Relaxed crystal structures

Er5Hg2Te2 (Cmce), relaxed in r2SCAN+rVV10:
{"group": "Cmce", "cell": {"a": 15.181, "b": 7.946, "c": 7.923}, "sites": [["Er", "4a", 0, 0, 0], ["Er", "16g", 0.1284, 0.1656, 0.3357], ["Hg", "8f", 0, 0.1336, 0.6322], ["Te", "8d", 0.2053, 0, 0]]}

Sn5As2Te2 (P-3m1), relaxed in r2SCAN+rVV10:
{"group": "P-3m1", "cell": {"a": 4.279, "c": 15.86}, "sites": [["Sn", "1a", 0, 0, 0], ["Te", "2d", "1/3", "2/3", 0.1209], ["Sn", "2d", "2/3", "1/3", 0.2419], ["As", "2c", 0, 0, 0.3461], ["Sn", "2d", "1/3", "2/3", 0.434]]}

Ni2Al5Te2 (P-3m1), relaxed in r2SCAN+rVV10:
{"group": "P-3m1", "cell": {"a": 4.052, "c": 12.48}, "sites": [["Al", "1a", 0, 0, 0], ["Ni", "2d", "1/3", "2/3", 0.0697], ["Al", "2d", "2/3", "1/3", 0.1232], ["Al", "2d", "1/3", "2/3", 0.2534], ["Te", "2d", "2/3", "1/3", 0.3674]]}

Pd2Pb5Te2 (R-3m), relaxed in r2SCAN+rVV10:
{"group": "R-3m", "cell": {"a": 4.528, "c": 43.317}, "sites": [["Pb", "3a", 0, 0, 0], ["Te", "6c", 0, 0, 0.2901], ["Pb", "6c", 0, 0, 0.4228], ["Pd", "6c", 0, 0, 0.1228], ["Pb", "6c", 0, 0, 0.1898]]}

In5Pb2Te2 (P4/nmm), relaxed in r2SCAN+rVV10:
{"group": "P4/nmm", "origin": 1, "cell": {"a": 4.573, "c": 25.844}, "sites": [["In", "2c", 0, 0.5, 0.0047], ["In", "4f", 0, 0, 0.0948], ["In", "2c", 0, 0.5, 0.1943], ["In", "2c", 0, 0.5, 0.8186], ["Te", "2c", 0, 0.5, 0.314], ["Pb", "2c", 0, 0.5, 0.4389], ["Te", "2c", 0, 0.5, 0.5651], ["Pb", "2c", 0, 0.5, 0.6913]]}

Ba2Pb5Te2 (P4/nmm), relaxed in r2SCAN+rVV10:
{"group": "P4/nmm", "origin": 1, "cell": {"a": 4.911, "c": 27.464}, "sites": [["Pb", "2c", 0, 0.5, 0.0042], ["Pb", "4f", 0, 0, 0.0926], ["Pb", "2c", 0, 0.5, 0.1905], ["Pb", "2c", 0, 0.5, 0.8258], ["Te", "2c", 0, 0.5, 0.3101], ["Ba", "2c", 0, 0.5, 0.4368], ["Te", "2c", 0, 0.5, 0.565], ["Ba", "2c", 0, 0.5, 0.6936]]}

Pb5Po2Te2 (P4/nmm), relaxed in r2SCAN+rVV10:
{"group": "P4/nmm", "origin": 1, "cell": {"a": 4.6, "c": 29.717}, "sites": [["Pb", "2c", 0, 0.5, 0.0127], ["Po", "2c", 0, 0.5, 0.1226], ["Pb", "2c", 0, 0.5, 0.2305], ["Te", "2c", 0, 0.5, 0.3386], ["Pb", "2c", 0, 0.5, 0.4464], ["Te", "2c", 0, 0.5, 0.5558], ["Pb", "2c", 0, 0.5, 0.6655], ["Po", "2c", 0, 0.5, 0.7801], ["Pb", "2c", 0, 0.5, 0.8952]]}

Al5Pb2Te2 (P4/m), relaxed in r2SCAN+rVV10:
{"group": "P4/m", "cell": {"a": 6.348, "c": 16.47}, "sites": [["Al", "1a", 0, 0, 0], ["Al", "4j", 0.4036, 0.2018, 0], ["Al", "2h", 0.5, 0.5, 0.1282], ["Al", "8l", 0.0952, 0.302, 0.1195], ["Te", "2g", 0, 0, 0.3066], ["Te", "2h", 0.5, 0.5, 0.3016], ["Pb", "4i", 0, 0.5, 0.2986], ["Pb", "1b", 0, 0, 0.5], ["Pb", "1d", 0.5, 0.5, 0.5], ["Te", "2f", 0, 0.5, 0.5]]}
